Relaxed structures from a DFT study of an adatom of Co on free-standing monolayer phosphorene

They can include metastable forms and reference structures, such as a clean host or a free molecule. Learned potentials proposed many of the starting structures, and made any amorphous part.

A slab (CoP144, charge -1, net moment 2 μB), relaxed in r2SCAN+rVV10:
145
Lattice="19.7268 0 0 0 27.5215 0 0 0 18" pbc="T T F"
P 1.713 25.62 7.323
P 18.006 25.611 7.311
P -0.001 22.462 7.489
P 4.932 16.449 7.648
P 8.219 16.446 7.648
P 11.503 16.445 7.647
P 14.793 16.448 7.645
P 18.08 16.45 7.639
P 1.647 16.451 7.641
P 0 17.917 7.622
P 3.29 17.921 7.63
P 6.576 17.918 7.634
P 9.862 17.917 7.63
P 13.147 17.915 7.63
P 16.435 17.919 7.626
P 1.674 21.022 7.567
P 4.94 21.035 7.604
P 8.214 21.047 7.611
P 11.504 21.044 7.607
P 14.778 21.024 7.592
P 18.054 21.019 7.563
P 3.302 22.514 7.63
P 6.572 22.518 7.602
P 9.86 22.512 7.603
P 13.149 22.512 7.592
P 16.417 22.503 7.615
P 4.906 25.71 7.627
P 8.219 25.664 7.626
P 11.505 25.662 7.623
P 14.816 25.705 7.62
P 3.254 27.174 7.635
P 16.47 27.168 7.623
P 8.217 2.719 7.738
P 11.517 2.718 7.739
P 9.867 4.182 7.749
P 4.935 7.292 7.734
P 8.22 7.292 7.735
P 11.512 7.291 7.736
P 14.796 7.29 7.736
P 3.283 8.751 7.739
P 6.578 8.764 7.726
P 9.866 8.758 7.729
P 13.154 8.763 7.727
P 16.448 8.751 7.74
P 1.643 11.863 7.699
P 4.93 11.866 7.698
P 8.22 11.868 7.697
P 11.508 11.868 7.697
P 14.798 11.866 7.698
P 18.085 11.863 7.699
P 0.001 13.333 7.684
P 3.285 13.334 7.685
P 6.575 13.336 7.683
P 9.864 13.337 7.683
P 13.153 13.335 7.682
P 16.443 13.333 7.684
P 6.581 27.139 7.67
P 9.863 27.134 7.659
P 13.145 27.136 7.667
P 1.612 2.701 7.844
P 4.92 2.712 7.754
P 14.814 2.709 7.755
P 18.123 2.698 7.848
P 0.003 4.196 7.801
P 3.27 4.173 7.782
P 6.565 4.18 7.757
P 13.169 4.178 7.758
P 16.464 4.17 7.785
P 1.644 7.276 7.762
P 18.087 7.276 7.763
P 0.002 8.746 7.75
P 19.718 26.905 7.849
P 18.105 24.849 9.401
P 1.599 24.871 9.413
P 19.724 23.359 9.529
P 8.22 15.648 9.747
P 11.506 15.648 9.746
P 1.643 15.654 9.741
P 4.931 15.65 9.746
P 14.796 15.651 9.744
P 18.083 15.654 9.74
P -0.002 18.771 9.698
P 3.283 18.774 9.707
P 6.574 18.759 9.715
P 9.862 18.763 9.71
P 13.148 18.757 9.711
P 16.44 18.773 9.703
P 1.637 20.244 9.67
P 4.936 20.235 9.697
P 8.216 20.23 9.703
P 11.507 20.229 9.7
P 14.787 20.233 9.689
P 18.085 20.244 9.667
P 9.862 23.336 9.688
P 16.437 23.336 9.697
P 3.278 23.355 9.711
P 6.56 23.358 9.685
P 13.163 23.351 9.676
P 4.916 24.823 9.694
P 8.219 24.805 9.697
P 11.508 24.802 9.693
P 14.807 24.814 9.686
P 3.208 0.411 9.799
P 6.578 0.379 9.773
P 9.866 0.392 9.766
P 13.155 0.374 9.771
P 16.527 0.402 9.788
P 4.916 1.819 9.814
P 14.82 1.812 9.813
P 8.217 1.856 9.809
P 11.517 1.854 9.809
P 6.574 5.01 9.841
P 9.866 5.008 9.834
P 13.158 5.009 9.842
P 4.936 6.487 9.827
P 8.221 6.477 9.828
P 11.511 6.476 9.829
P 14.796 6.485 9.83
P 0.001 9.598 9.831
P 3.29 9.597 9.821
P 6.577 9.599 9.81
P 9.865 9.599 9.81
P 13.153 9.599 9.81
P 16.44 9.597 9.822
P 1.646 11.066 9.802
P 4.932 11.067 9.797
P 8.221 11.068 9.795
P 11.509 11.068 9.795
P 14.797 11.068 9.797
P 18.084 11.067 9.802
P 0 14.184 9.764
P 3.286 14.183 9.765
P 6.574 14.18 9.764
P 9.863 14.178 9.764
P 13.152 14.181 9.763
P 16.441 14.183 9.763
P 0.004 5.022 9.893
P 3.302 5.011 9.871
P 16.431 5.01 9.871
P 1.659 6.485 9.869
P 18.074 6.483 9.869
P 1.749 2.074 10.002
P 17.991 2.062 10.003
Co 19.705 26.362 10.068
P 0.012 0.918 10.689

A slab (CoP144, charge -1), relaxed in r2SCAN+rVV10:
145
Lattice="19.7268 0 0 0 27.5215 0 0 0 18" pbc="T T F"
P -0.001 22.388 7.423
P 0 27.139 7.383
P 4.936 25.646 7.536
P 14.791 25.645 7.535
P 1.636 25.651 7.457
P 18.091 25.651 7.457
P 3.287 27.109 7.538
P 16.44 27.109 7.537
P 1.649 2.689 7.64
P 4.927 2.726 7.598
P 8.218 2.73 7.598
P 11.509 2.73 7.598
P 14.8 2.726 7.598
P 18.078 2.689 7.64
P 0 4.149 7.649
P 3.279 4.187 7.631
P 6.57 4.195 7.629
P 9.863 4.197 7.625
P 13.157 4.195 7.629
P 16.448 4.187 7.631
P 0 17.922 7.637
P 1.689 20.981 7.565
P 8.216 21.048 7.628
P 11.511 21.049 7.628
P 18.037 20.98 7.565
P 4.92 21.059 7.625
P 14.806 21.059 7.625
P 3.269 22.527 7.603
P 6.573 22.517 7.61
P 9.863 22.513 7.605
P 13.154 22.518 7.61
P 16.458 22.526 7.603
P 8.22 25.646 7.566
P 11.507 25.645 7.566
P 6.58 27.118 7.552
P 9.864 27.113 7.569
P 13.147 27.118 7.551
P 1.642 7.287 7.677
P 4.931 7.294 7.672
P 8.218 7.301 7.668
P 11.509 7.301 7.668
P 14.796 7.295 7.672
P 18.085 7.287 7.677
P 0 8.758 7.687
P 3.284 8.759 7.685
P 6.573 8.768 7.683
P 9.863 8.768 7.683
P 13.154 8.768 7.683
P 16.443 8.759 7.685
P 1.643 11.876 7.694
P 4.93 11.876 7.694
P 8.22 11.877 7.694
P 11.507 11.877 7.694
P 14.797 11.877 7.694
P 18.084 11.876 7.694
P 0 13.345 7.687
P 3.287 13.346 7.689
P 6.575 13.345 7.693
P 9.863 13.346 7.693
P 13.152 13.345 7.693
P 16.44 13.346 7.688
P 1.647 16.456 7.669
P 4.935 16.453 7.677
P 8.218 16.46 7.68
P 11.509 16.46 7.68
P 14.792 16.453 7.676
P 18.08 16.456 7.669
P 3.294 17.923 7.651
P 6.573 17.928 7.661
P 9.863 17.927 7.666
P 13.153 17.928 7.661
P 16.433 17.923 7.65
P 0 23.258 9.517
P 0.001 0.233 9.573
P 3.285 0.354 9.649
P 6.571 0.402 9.646
P 13.156 0.402 9.645
P 16.441 0.354 9.647
P 1.452 24.884 9.587
P 4.913 24.851 9.63
P 14.814 24.851 9.629
P 18.276 24.884 9.587
P 9.864 0.409 9.659
P 1.615 1.787 9.692
P 4.91 1.847 9.665
P 14.818 1.847 9.665
P 18.112 1.787 9.691
P 8.214 1.871 9.67
P 11.513 1.871 9.67
P 0 4.961 9.742
P 3.29 4.971 9.732
P 6.575 4.982 9.731
P 9.864 4.986 9.726
P 13.152 4.982 9.731
P 16.437 4.972 9.732
P 8.218 6.454 9.747
P 11.509 6.454 9.747
P 0 18.779 9.716
P 3.283 18.777 9.729
P 6.568 18.783 9.738
P 9.863 18.778 9.743
P 13.158 18.783 9.737
P 16.443 18.777 9.729
P 8.217 20.246 9.724
P 11.509 20.246 9.724
P 1.641 20.251 9.693
P 4.923 20.253 9.719
P 14.803 20.252 9.719
P 18.086 20.25 9.693
P 3.223 23.449 9.665
P 6.556 23.38 9.679
P 9.863 23.372 9.677
P 13.171 23.38 9.679
P 16.504 23.448 9.665
P 8.213 24.836 9.659
P 11.513 24.835 9.659
P 1.641 6.437 9.756
P 4.929 6.449 9.752
P 14.798 6.449 9.751
P 18.086 6.437 9.756
P 0 9.577 9.779
P 3.286 9.577 9.777
P 6.575 9.58 9.776
P 9.863 9.579 9.776
P 13.152 9.58 9.776
P 16.441 9.577 9.777
P 1.643 11.048 9.783
P 4.929 11.048 9.782
P 8.22 11.049 9.782
P 11.507 11.049 9.782
P 14.798 11.048 9.781
P 18.083 11.048 9.783
P 0 14.18 9.773
P 3.285 14.18 9.775
P 6.575 14.174 9.78
P 9.863 14.178 9.779
P 13.151 14.174 9.779
P 16.442 14.18 9.775
P 4.933 15.647 9.772
P 8.218 15.646 9.773
P 11.509 15.646 9.773
P 14.794 15.646 9.772
P 1.642 15.653 9.769
P 18.084 15.653 9.769
Co 0.001 25.994 10.617

A slab (CoP144, charge -1, net moment 4 μB), relaxed in r2SCAN+rVV10:
145
Lattice="19.7268 0 0 0 27.5215 0 0 0 18" pbc="T T F"
P 1.63 25.659 7.31
P 18.097 25.659 7.311
P 0 27.134 7.259
P 0 22.43 7.416
P 3.295 27.111 7.439
P 16.432 27.111 7.438
P 4.945 25.641 7.484
P 8.227 25.633 7.539
P 11.501 25.633 7.539
P 14.782 25.641 7.484
P 6.592 27.112 7.509
P 9.863 27.105 7.533
P 13.135 27.112 7.51
P 1.637 2.694 7.581
P 4.929 2.7 7.579
P 8.221 2.712 7.574
P 11.506 2.712 7.575
P 14.798 2.7 7.581
P 18.09 2.694 7.582
P 0 4.167 7.61
P 3.282 4.163 7.612
P 6.57 4.173 7.607
P 9.864 4.183 7.601
P 13.157 4.173 7.608
P 16.445 4.163 7.613
P 0 17.93 7.642
P 1.686 21.014 7.566
P 18.041 21.014 7.565
P 4.924 21.092 7.646
P 8.215 21.064 7.634
P 11.512 21.064 7.633
P 14.803 21.092 7.645
P 3.269 22.55 7.614
P 6.579 22.544 7.614
P 9.863 22.526 7.61
P 13.148 22.544 7.613
P 16.459 22.55 7.614
P 1.645 7.29 7.653
P 4.934 7.288 7.653
P 8.22 7.288 7.65
P 11.507 7.288 7.65
P 14.793 7.288 7.653
P 18.082 7.29 7.653
P 0 8.757 7.664
P 3.291 8.757 7.665
P 6.578 8.757 7.664
P 9.864 8.757 7.663
P 13.149 8.757 7.664
P 16.436 8.757 7.665
P 1.647 11.882 7.676
P 4.939 11.882 7.679
P 8.223 11.883 7.679
P 11.504 11.882 7.679
P 14.788 11.882 7.679
P 18.08 11.882 7.676
P 0 13.348 7.675
P 3.293 13.349 7.678
P 16.434 13.349 7.678
P 6.581 13.352 7.683
P 9.864 13.353 7.68
P 13.146 13.352 7.682
P 1.652 16.468 7.661
P 4.943 16.471 7.674
P 8.221 16.484 7.678
P 11.506 16.484 7.678
P 14.784 16.471 7.673
P 18.076 16.468 7.661
P 3.298 17.935 7.657
P 16.429 17.935 7.656
P 6.577 17.951 7.669
P 9.863 17.952 7.671
P 13.15 17.951 7.668
P 0 0.325 9.475
P 0 23.295 9.483
P 1.512 24.881 9.461
P 18.215 24.881 9.462
P 3.28 0.323 9.572
P 16.446 0.323 9.571
P 6.584 0.375 9.622
P 9.863 0.392 9.645
P 13.143 0.375 9.623
P 4.914 1.81 9.649
P 14.813 1.81 9.65
P 4.928 24.898 9.608
P 14.799 24.898 9.609
P 1.645 1.794 9.656
P 18.082 1.794 9.656
P 8.216 1.856 9.661
P 11.51 1.855 9.661
P 0 4.964 9.717
P 3.287 4.963 9.716
P 6.577 4.965 9.718
P 9.863 4.967 9.72
P 13.15 4.965 9.719
P 16.441 4.964 9.717
P 1.644 6.434 9.735
P 4.932 6.433 9.737
P 8.22 6.436 9.741
P 11.507 6.436 9.742
P 14.795 6.433 9.738
P 18.083 6.434 9.736
P 0 18.786 9.721
P 3.284 18.795 9.739
P 16.443 18.795 9.738
P 1.637 20.26 9.689
P 4.926 20.268 9.742
P 8.218 20.269 9.746
P 11.509 20.269 9.745
P 14.801 20.268 9.742
P 18.089 20.26 9.688
P 6.559 23.409 9.689
P 9.864 23.39 9.699
P 13.168 23.409 9.689
P 3.244 23.48 9.69
P 16.484 23.48 9.69
P 8.221 24.862 9.663
P 11.506 24.862 9.663
P 0 9.577 9.759
P 3.29 9.577 9.761
P 6.58 9.575 9.766
P 9.864 9.571 9.77
P 13.147 9.576 9.766
P 16.437 9.577 9.761
P 1.645 11.046 9.765
P 4.936 11.045 9.771
P 8.224 11.044 9.776
P 11.503 11.044 9.776
P 14.791 11.045 9.771
P 18.082 11.046 9.765
P 0 14.183 9.764
P 3.29 14.184 9.769
P 6.582 14.183 9.78
P 9.864 14.184 9.781
P 13.145 14.183 9.78
P 16.437 14.184 9.769
P 1.645 15.653 9.758
P 4.937 15.651 9.771
P 8.223 15.656 9.779
P 11.504 15.656 9.779
P 14.79 15.651 9.77
P 18.082 15.653 9.758
P 6.573 18.8 9.759
P 9.864 18.8 9.766
P 13.154 18.8 9.759
Co 0 26.055 10.741

A slab (CoP144, charge -1), relaxed in HSE06:
145
Lattice="19.7035 0 0 0 27.4992 0 0 0 18" pbc="T T F"
P 0 22.371 7.413
P 0 27.112 7.385
P 1.633 25.626 7.465
P 4.93 25.624 7.533
P 14.774 25.624 7.533
P 18.071 25.626 7.465
P 3.281 27.085 7.534
P 6.572 27.096 7.549
P 13.132 27.096 7.549
P 16.423 27.085 7.534
P 1.647 2.688 7.631
P 4.921 2.725 7.596
P 8.209 2.731 7.596
P 11.495 2.731 7.596
P 14.783 2.725 7.596
P 18.057 2.688 7.631
P 0 4.149 7.646
P 3.273 4.184 7.634
P 6.562 4.194 7.631
P 9.852 4.198 7.628
P 13.142 4.194 7.631
P 16.43 4.184 7.634
P 1.691 20.965 7.569
P 4.914 21.046 7.638
P 8.206 21.031 7.64
P 11.498 21.031 7.64
P 14.79 21.045 7.638
P 18.013 20.965 7.569
P 3.266 22.513 7.613
P 6.565 22.5 7.618
P 9.852 22.494 7.613
P 13.138 22.5 7.618
P 16.438 22.513 7.613
P 8.21 25.623 7.565
P 11.494 25.623 7.565
P 9.852 27.09 7.565
P 1.64 7.284 7.69
P 4.925 7.292 7.687
P 8.208 7.298 7.683
P 11.495 7.298 7.683
P 14.779 7.292 7.687
P 18.063 7.284 7.69
P 0 8.754 7.707
P 3.28 8.755 7.706
P 6.565 8.764 7.703
P 9.852 8.765 7.703
P 13.139 8.764 7.703
P 16.424 8.755 7.706
P 1.642 11.866 7.721
P 4.925 11.867 7.722
P 8.21 11.867 7.722
P 11.494 11.867 7.722
P 14.779 11.867 7.722
P 18.062 11.866 7.721
P 0 13.335 7.716
P 3.283 13.335 7.718
P 6.568 13.334 7.722
P 9.852 13.335 7.721
P 13.136 13.334 7.722
P 16.42 13.335 7.717
P 1.646 16.441 7.69
P 4.93 16.438 7.699
P 8.209 16.444 7.704
P 11.494 16.444 7.704
P 14.774 16.438 7.699
P 18.058 16.441 7.69
P 0 17.906 7.656
P 3.291 17.907 7.668
P 6.567 17.911 7.68
P 9.852 17.911 7.686
P 13.137 17.911 7.68
P 16.413 17.907 7.668
P 0 23.229 9.485
P 0 0.221 9.558
P 3.282 0.355 9.63
P 6.563 0.401 9.63
P 9.852 0.408 9.643
P 13.14 0.401 9.63
P 16.422 0.355 9.63
P 4.904 1.846 9.65
P 14.8 1.846 9.65
P 4.904 24.837 9.618
P 8.203 24.821 9.649
P 11.501 24.821 9.649
P 14.8 24.837 9.618
P 1.433 24.872 9.583
P 18.27 24.872 9.584
P 1.609 1.78 9.668
P 18.095 1.78 9.668
P 8.204 1.869 9.655
P 11.499 1.869 9.655
P 0 4.95 9.731
P 3.285 4.962 9.726
P 6.567 4.973 9.724
P 9.852 4.977 9.72
P 13.137 4.973 9.724
P 16.419 4.962 9.726
P 8.208 6.444 9.746
P 11.496 6.444 9.746
P 0 18.77 9.717
P 3.278 18.768 9.73
P 6.56 18.771 9.742
P 9.852 18.767 9.748
P 13.143 18.771 9.742
P 16.425 18.768 9.73
P 1.638 20.241 9.685
P 4.918 20.241 9.721
P 8.207 20.234 9.726
P 11.496 20.234 9.726
P 14.786 20.241 9.721
P 18.065 20.241 9.685
P 3.21 23.44 9.659
P 6.546 23.366 9.672
P 9.852 23.358 9.671
P 13.158 23.366 9.672
P 16.493 23.44 9.659
P 1.638 6.426 9.753
P 4.922 6.438 9.75
P 14.781 6.438 9.75
P 18.066 6.426 9.753
P 0 9.566 9.789
P 3.282 9.566 9.788
P 6.567 9.568 9.787
P 9.852 9.568 9.787
P 13.137 9.568 9.787
P 16.421 9.566 9.788
P 1.641 11.036 9.796
P 4.924 11.037 9.796
P 8.21 11.037 9.796
P 11.494 11.037 9.796
P 14.78 11.037 9.796
P 18.062 11.036 9.796
P 0 14.172 9.788
P 3.281 14.171 9.79
P 6.568 14.165 9.795
P 9.852 14.168 9.794
P 13.136 14.165 9.795
P 16.422 14.171 9.789
P 1.641 15.643 9.778
P 4.927 15.637 9.784
P 8.209 15.636 9.786
P 11.495 15.636 9.786
P 14.777 15.637 9.784
P 18.063 15.643 9.778
Co 0 25.982 10.615

A slab (CoP144, charge -1, net moment 2 μB), relaxed in HSE06:
145
Lattice="19.7035 0 0 0 27.4992 0 0 0 18" pbc="T T F"
P 1.695 25.601 7.158
P 18.009 25.601 7.162
P 0 22.373 7.318
P 1.687 20.956 7.46
P 4.93 21.011 7.525
P 8.207 21.016 7.531
P 11.497 21.016 7.531
P 14.774 21.012 7.526
P 18.015 20.957 7.461
P 3.286 22.478 7.51
P 6.566 22.487 7.498
P 9.852 22.481 7.503
P 13.138 22.488 7.499
P 16.417 22.479 7.513
P 8.211 25.625 7.483
P 11.494 25.624 7.484
P 4.906 25.671 7.467
P 14.799 25.671 7.47
P 3.253 27.134 7.464
P 6.576 27.103 7.51
P 9.852 27.095 7.51
P 13.128 27.103 7.511
P 16.452 27.135 7.468
P 8.202 2.729 7.62
P 11.501 2.729 7.62
P 1.647 16.422 7.609
P 4.93 16.423 7.619
P 8.211 16.429 7.621
P 11.492 16.429 7.621
P 14.773 16.424 7.619
P 18.056 16.422 7.609
P 0 17.885 7.572
P 3.29 17.891 7.582
P 6.569 17.896 7.591
P 9.852 17.898 7.592
P 13.135 17.896 7.591
P 16.414 17.891 7.583
P 0.001 26.939 7.575
P 4.909 2.718 7.65
P 14.794 2.717 7.651
P 3.26 4.178 7.72
P 6.551 4.187 7.669
P 9.851 4.191 7.653
P 13.153 4.186 7.669
P 16.442 4.177 7.719
P 1.641 7.275 7.74
P 4.928 7.295 7.693
P 8.207 7.297 7.684
P 11.496 7.297 7.684
P 14.775 7.295 7.693
P 18.062 7.275 7.739
P 0 8.742 7.729
P 3.276 8.751 7.714
P 6.568 8.768 7.693
P 9.851 8.762 7.693
P 13.135 8.768 7.692
P 16.427 8.751 7.714
P 1.641 11.852 7.688
P 4.926 11.857 7.684
P 8.21 11.86 7.68
P 11.493 11.86 7.68
P 14.778 11.857 7.684
P 18.062 11.852 7.689
P 0 13.32 7.67
P 3.282 13.322 7.67
P 6.567 13.326 7.668
P 9.852 13.329 7.667
P 13.136 13.326 7.668
P 16.421 13.322 7.67
P 1.6 2.712 7.798
P 18.103 2.712 7.798
P 0 4.212 7.753
P 1.55 24.847 9.228
P 18.155 24.848 9.231
P 0.001 23.306 9.315
P 4.903 24.817 9.533
P 14.801 24.818 9.536
P 6.575 0.35 9.606
P 3.206 0.377 9.619
P 9.852 0.373 9.606
P 13.128 0.35 9.607
P 16.498 0.377 9.62
P 0 18.76 9.623
P 3.281 18.766 9.637
P 9.852 18.765 9.65
P 16.423 18.766 9.637
P 1.636 20.233 9.57
P 4.926 20.232 9.615
P 8.207 20.23 9.622
P 11.496 20.231 9.623
P 14.777 20.232 9.616
P 18.068 20.233 9.571
P 6.544 23.347 9.556
P 9.851 23.329 9.566
P 13.159 23.348 9.558
P 3.24 23.377 9.563
P 16.464 23.377 9.567
P 8.205 24.795 9.555
P 11.498 24.795 9.555
P 4.915 1.78 9.676
P 8.204 1.831 9.662
P 11.499 1.831 9.663
P 14.788 1.78 9.677
P 9.851 4.987 9.738
P 0 14.176 9.733
P 3.283 14.175 9.734
P 6.569 14.173 9.735
P 9.852 14.174 9.734
P 13.135 14.173 9.735
P 16.42 14.175 9.734
P 1.642 15.646 9.704
P 4.927 15.643 9.711
P 8.21 15.643 9.712
P 11.493 15.643 9.712
P 14.776 15.643 9.711
P 18.061 15.646 9.704
P 6.566 18.76 9.65
P 13.137 18.76 9.651
P 0 5.011 9.829
P 3.302 4.992 9.802
P 6.567 4.99 9.753
P 13.136 4.99 9.752
P 16.4 4.992 9.8
P 1.662 6.469 9.824
P 4.935 6.47 9.765
P 8.211 6.456 9.754
P 11.492 6.456 9.754
P 14.768 6.47 9.765
P 18.041 6.469 9.824
P 0 9.586 9.797
P 3.287 9.585 9.786
P 6.57 9.585 9.771
P 9.852 9.584 9.77
P 13.133 9.585 9.771
P 16.416 9.585 9.786
P 1.644 11.054 9.775
P 4.928 11.055 9.768
P 8.211 11.055 9.763
P 11.492 11.055 9.763
P 14.775 11.055 9.768
P 18.059 11.054 9.775
P 1.795 2.068 9.921
P 17.908 2.069 9.922
Co 0.008 26.589 9.905
P 0 1.191 10.842

A slab (CoP144, charge -2, net moment 1 μB), relaxed in r2SCAN+rVV10:
145
Lattice="19.7268 0 0 0 27.5215 0 0 0 18" pbc="T T F"
P 16.28 26.761 6.971
P 18.049 25.411 7.171
P 14.628 25.365 7.396
P 13.068 26.948 7.427
P 11.372 25.543 7.565
P 9.788 27.078 7.63
P 8.117 25.637 7.693
P 11.577 2.814 7.835
P 6.524 22.446 7.835
P 9.814 22.406 7.805
P 13.104 22.413 7.796
P 19.706 22.506 7.846
P 4.809 25.74 7.791
P 1.553 25.765 7.771
P 6.511 27.145 7.782
P 8.244 2.809 7.916
P 14.877 2.756 7.892
P 11.467 20.945 7.932
P 8.156 20.959 7.929
P 14.776 20.979 7.931
P 18.06 21.04 7.935
P 3.241 22.487 7.879
P 16.399 22.486 7.87
P 19.456 27.036 7.879
P 3.192 27.253 7.899
P 9.911 4.255 8.019
P 13.24 4.257 8.023
P 1.605 21.017 7.961
P 4.869 20.996 7.952
P 4.94 2.806 8.054
P 6.592 4.266 8.083
P 3.268 17.896 8.145
P 6.554 17.883 8.135
P 9.848 17.883 8.129
P 13.142 17.896 8.131
P 16.429 17.905 8.138
P 19.713 17.904 8.145
P 1.628 2.782 8.204
P 16.58 4.13 8.215
P 3.279 4.246 8.204
P 8.256 7.345 8.239
P 11.55 7.328 8.237
P 1.625 16.433 8.219
P 4.907 16.423 8.215
P 8.203 16.42 8.207
P 11.5 16.425 8.206
P 14.791 16.434 8.211
P 18.071 16.438 8.216
P 0.026 4.274 8.32
P 1.682 7.309 8.343
P 4.963 7.345 8.267
P 14.841 7.305 8.268
P 18.12 7.276 8.333
P 3.309 8.799 8.339
P 6.61 8.809 8.307
P 9.909 8.799 8.294
P 13.201 8.782 8.3
P 16.49 8.76 8.341
P 1.651 11.863 8.348
P 4.944 11.876 8.337
P 8.234 11.881 8.326
P 11.526 11.878 8.325
P 14.812 11.87 8.334
P 18.096 11.862 8.348
P 0.008 13.331 8.328
P 3.291 13.334 8.323
P 6.586 13.345 8.311
P 9.879 13.345 8.308
P 13.171 13.341 8.311
P 16.456 13.334 8.322
P 18.183 2.619 8.449
P 0.024 8.757 8.365
P 16.65 0.423 8.824
P 18.037 25.109 9.395
P 13.163 0.153 9.548
P 14.737 24.914 9.597
P 9.91 0.327 9.736
P 14.93 1.441 9.691
P 11.445 24.841 9.701
P 11.625 1.7 9.778
P 9.818 23.371 9.824
P 13.123 23.426 9.799
P 19.607 23.565 9.816
P 8.177 24.837 9.79
P 1.59 24.944 9.825
Co 18.404 27.23 9.834
P 6.64 0.359 9.894
P 8.297 1.803 9.914
P 3.21 23.425 9.917
P 6.519 23.396 9.866
P 16.416 23.534 9.851
P 4.875 24.862 9.859
P 3.329 0.409 10.045
P 5.018 1.819 10.064
P 1.615 20.32 10.094
P 4.903 20.302 10.088
P 8.186 20.289 10.072
P 11.476 20.292 10.076
P 14.766 20.32 10.075
P 18.062 20.341 10.07
P 9.914 4.919 10.165
P 13.194 4.898 10.172
P 6.63 4.958 10.216
P 3.255 18.842 10.183
P 6.541 18.825 10.171
P 9.832 18.822 10.167
P 13.133 18.836 10.169
P 16.424 18.866 10.17
P 19.695 18.858 10.178
P 1.822 1.971 10.29
P 16.46 4.909 10.311
P 3.346 4.995 10.332
P 5.001 6.443 10.319
P 8.288 6.405 10.277
P 11.558 6.379 10.272
P 14.819 6.384 10.314
P 1.64 15.689 10.34
P 4.927 15.685 10.335
P 8.219 15.687 10.329
P 11.508 15.689 10.328
P 14.797 15.693 10.333
P 18.081 15.693 10.337
P 0.083 5.009 10.408
P 18.095 6.41 10.409
P 1.73 6.504 10.435
P 3.323 9.592 10.439
P 6.606 9.591 10.412
P 9.893 9.581 10.399
P 13.176 9.572 10.405
P 16.458 9.572 10.438
P 11.537 11.05 10.412
P 14.816 11.046 10.425
P 18.101 11.048 10.445
P 1.666 11.053 10.445
P 4.964 11.069 10.43
P 8.251 11.059 10.415
P 3.283 14.214 10.39
P 6.576 14.215 10.379
P 9.866 14.216 10.377
P 13.155 14.22 10.379
P 16.44 14.22 10.388
P 19.723 14.218 10.394
P 0.023 9.578 10.458
P 18.117 1.907 10.615
P 0.161 0.76 11.029

A slab (CoP144, charge -2, net moment 3 μB), relaxed in r2SCAN+rVV10:
145
Lattice="19.7268 0 0 0 27.5215 0 0 0 18" pbc="T T F"
P 18.066 25.477 7.146
P 16.286 26.832 7.088
P 14.613 25.385 7.265
P 13.077 26.986 7.34
P 11.388 25.577 7.441
P 8.129 25.647 7.545
P 9.795 27.094 7.506
P 9.812 22.43 7.584
P 13.084 22.415 7.568
P 6.527 22.481 7.634
P 19.712 22.511 7.637
P 6.522 27.152 7.636
P 8.264 2.787 7.711
P 11.583 2.794 7.65
P 14.902 2.77 7.717
P 11.445 20.942 7.651
P 1.62 21.038 7.714
P 4.877 21.028 7.704
P 8.153 20.989 7.673
P 14.773 20.996 7.671
P 18.063 21.045 7.685
P 3.25 22.517 7.681
P 16.402 22.493 7.654
P 4.821 25.747 7.661
P 1.553 25.776 7.661
P 4.967 2.785 7.825
P 6.614 4.249 7.82
P 9.921 4.248 7.768
P 13.248 4.239 7.81
P 8.199 16.432 7.84
P 11.495 16.44 7.837
P 14.788 16.446 7.844
P 3.273 17.914 7.815
P 6.556 17.903 7.799
P 9.841 17.898 7.792
P 13.139 17.908 7.792
P 16.429 17.916 7.803
P 19.717 17.917 7.812
P 19.49 27.063 7.813
P 3.2 27.249 7.778
P 3.321 4.249 7.912
P 4.978 7.35 7.915
P 8.264 7.343 7.895
P 11.555 7.327 7.908
P 6.623 8.817 7.924
P 9.914 8.798 7.925
P 13.198 8.791 7.943
P 4.947 11.886 7.935
P 8.237 11.89 7.925
P 11.523 11.889 7.929
P 14.811 11.884 7.945
P 0.012 13.346 7.933
P 3.297 13.348 7.924
P 16.454 13.348 7.929
P 6.589 13.354 7.911
P 9.879 13.357 7.908
P 13.167 13.353 7.916
P 1.632 16.447 7.858
P 4.912 16.441 7.851
P 18.075 16.45 7.854
P 1.677 2.768 7.985
P 16.576 4.178 8.008
P 1.683 7.326 7.992
P 14.839 7.317 7.959
P 18.122 7.302 8.011
P 0.028 8.78 7.996
P 3.32 8.803 7.958
P 16.485 8.776 7.988
P 1.657 11.879 7.953
P 18.097 11.878 7.96
P 0.038 4.231 8.051
P 18.197 2.703 8.278
P 16.39 0.014 9.166
P 18.047 24.97 9.322
P 13.179 0.233 9.464
P 14.7 24.851 9.454
P 9.91 0.35 9.618
P 14.92 1.565 9.6
P 11.605 1.751 9.639
P 9.818 23.344 9.642
P 13.097 23.348 9.605
P 8.187 24.82 9.64
P 11.453 24.805 9.562
P 6.655 0.39 9.747
P 6.532 23.375 9.7
P 16.387 23.462 9.684
P 19.651 23.478 9.663
P 4.891 24.844 9.726
P 1.607 24.897 9.701
P 8.307 1.842 9.753
P 1.619 20.28 9.832
P 4.908 20.269 9.827
P 8.187 20.259 9.808
P 11.468 20.254 9.792
P 14.762 20.279 9.8
P 18.06 20.292 9.805
P 3.237 23.391 9.756
Co 18.436 27.31 9.842
P 3.348 0.455 9.916
P 5.041 1.863 9.881
P 6.639 5.006 9.942
P 9.915 4.969 9.903
P 13.198 4.959 9.945
P 3.262 18.807 9.884
P 6.546 18.793 9.871
P 9.827 18.785 9.864
P 13.126 18.8 9.859
P 16.418 18.821 9.864
P 19.7 18.817 9.876
P 3.368 5.046 10.024
P 11.555 6.431 9.978
P 5.016 6.499 9.996
P 8.29 6.457 9.969
P 14.805 6.47 10.042
P 6.613 9.614 10.033
P 9.893 9.609 10.031
P 13.172 9.609 10.043
P 4.97 11.087 10.041
P 8.254 11.083 10.031
P 11.531 11.081 10.034
P 0 14.213 10.01
P 3.29 14.208 10.007
P 6.578 14.205 10
P 9.865 14.211 9.996
P 13.151 14.215 9.998
P 16.439 14.217 10.006
P 1.645 15.679 9.975
P 4.933 15.675 9.972
P 8.217 15.677 9.964
P 11.505 15.683 9.961
P 14.793 15.685 9.965
P 18.083 15.684 9.971
P 1.905 2.093 10.098
P 16.455 5.008 10.082
P 0.083 5.06 10.122
P 1.735 6.533 10.094
P 18.112 6.483 10.109
P 0.028 9.618 10.083
P 3.328 9.619 10.057
P 16.459 9.615 10.075
P 1.677 11.084 10.06
P 14.812 11.082 10.05
P 18.105 11.085 10.067
P 18.107 2.008 10.455
P 0.203 1.016 10.912
